Relaxed structures: P63/mmc Ti(0001) on P41212 SiO2(101)

6 cells of Ti(0001) on 1 of SiO2(101), with [1-100] along [010]; the film is strained by −2.4% and −3.8% in the plane and +1.9% along its normal. The learned potential PET-MAD placed the film on the substrate, for up to three pairs of terminations. DFT then relaxed up to 6 Å on each side of the interface, with the rest of the substrate held and the rest of the film rigid, and the same atoms of each slab alone.

The strained slab of P63/mmc Ti(0001) alone (Ti30), relaxed in r2SCAN+rVV10:
30
Lattice="4.9536 0 0 0 8.4577 0 0 0 22.4" pbc="T T F"
Ti 2.963 0.185 6.585
Ti 0.487 1.595 6.585
Ti 2.963 3.004 6.585
Ti 0.487 4.414 6.585
Ti 2.963 5.824 6.585
Ti 0.487 7.233 6.585
Ti 4.594 0.185 8.782
Ti 2.117 1.595 8.782
Ti 4.594 3.005 8.782
Ti 2.117 4.414 8.782
Ti 4.594 5.824 8.782
Ti 2.117 7.233 8.782
Ti 2.987 0.185 11.197
Ti 0.51 1.595 11.197
Ti 2.987 3.005 11.197
Ti 0.51 4.414 11.197
Ti 2.987 5.824 11.197
Ti 0.51 7.233 11.197
Ti 4.604 0.18 13.589
Ti 2.127 1.59 13.589
Ti 4.604 2.999 13.589
Ti 2.127 4.409 13.589
Ti 4.604 5.819 13.589
Ti 2.127 7.228 13.589
Ti 2.979 0.178 15.805
Ti 0.502 1.588 15.805
Ti 2.979 2.997 15.805
Ti 0.502 4.407 15.805
Ti 2.979 5.816 15.805
Ti 0.502 7.226 15.805
